Relaxed surfaces of Ba3SrSi2 (P21/m)

Miller indices refer to the conventional cell with roughly a = 8.4 Å, b = 5.2 Å, c = 9.7 Å, beta = 90.8°. A slab's termination, or an adsorbate's site, needn't be the most stable one. Unless it was free, the lattice is the bulk crystal's, which may come from another functional.

A (001) slab (12 Ba, 8 Si and 4 Sr atoms), relaxed in PBEsol with the first 12 atoms held:
24
Lattice="5.1999 0 0 0 8.3402 0 0 0 33.8366" pbc="T T F"
Ba 1.3 0.193 12.767
Si 3.9 6.245 13.366
Ba 3.9 2.937 13.639
Ba 1.3 5.403 15.306
Si 1.3 2.095 15.58
Ba 3.9 8.147 16.179
Ba 3.9 3.886 17.658
Si 1.3 6.296 18.414
Sr 1.3 1.132 18.616
Sr 3.9 7.078 20.088
Si 3.9 1.914 20.289
Ba 1.3 4.324 21.046
Ba 3.9 4.586 7.915
Sr 1.3 1.131 8.741
Si 1.3 6.334 8.864
Si 3.9 2.147 10.383
Sr 3.9 7.299 10.384
Ba 1.3 4.371 11.335
Ba 1.3 8.327 22.489
Ba 3.9 2.901 23.343
Si 3.9 6.177 23.255
Si 1.3 1.958 25.06
Ba 1.3 5.199 25.226
Ba 3.9 0.266 25.959

A (100) slab (12 Ba, 8 Si and 4 Sr atoms), relaxed in PBEsol:
24
Lattice="5.1999 0 0 0 9.7588 0 0 0 31.9966" pbc="T T F"
Ba 1.3 3.008 8.171
Ba 1.3 8.739 8.601
Si 3.9 1.166 9.51
Si 1.3 5.842 9.944
Sr 3.9 4.312 10.614
Ba 3.9 8.117 11.543
Ba 1.3 1.762 12.012
Sr 1.3 5.686 13.073
Si 3.9 3.954 13.837
Si 1.3 8.745 13.913
Ba 3.9 0.863 14.784
Ba 3.9 6.637 15.762
Ba 1.3 3.233 16.235
Ba 1.3 9.007 17.212
Si 3.9 1.125 18.083
Si 1.3 5.916 18.159
Sr 3.9 4.184 18.924
Ba 3.9 8.108 19.984
Ba 1.3 1.753 20.453
Sr 1.3 5.558 21.382
Si 3.9 4.028 22.052
Si 1.3 8.704 22.487
Ba 3.9 1.131 23.396
Ba 3.9 6.862 23.826

A (111) slab (18 Ba, 12 Si and 6 Sr atoms), relaxed in PBEsol:
36
Lattice="9.8284 0 0 2.6407 10.7378 0 0 0 27.9528" pbc="T T F"
Ba 3.761 4.565 8.326
Ba 5.215 1.146 8.627
Sr 5.113 9.381 8.73
Si 2.217 1.719 9.624
Si 2.993 7.275 9.756
Ba 9.484 6.23 9.943
Ba 11.178 10.043 9.926
Si 7.846 9.037 10.332
Si 6.369 3.696 10.373
Sr 5.814 6.67 11.189
Ba 9.329 2.776 11.501
Ba 3.166 3.829 11.853
Ba 5.716 0.987 12.127
Ba 4.877 10.437 12.465
Sr 2.33 7.62 12.708
Si 11.382 10.701 13.259
Si 10.091 5.331 13.555
Ba 8.429 8.233 13.764
Ba 6.791 4.347 14.189
Si 5.129 7.248 14.398
Si 3.838 1.879 14.694
Sr 3.062 4.96 15.245
Ba 10.344 2.142 15.488
Ba 6.864 0.854 15.826
Ba 2.225 8.75 16.1
Ba 5.891 9.803 16.452
Sr 9.406 5.909 16.763
Si 7.374 3.542 17.621
Si 8.851 8.884 17.58
Ba 4.042 2.536 18.027
Ba 5.736 6.35 18.01
Si 2.399 5.304 18.197
Si 0.534 0.123 18.329
Sr 10.107 3.198 19.223
Ba 7.365 0.695 19.326
Ba 11.459 8.015 19.627
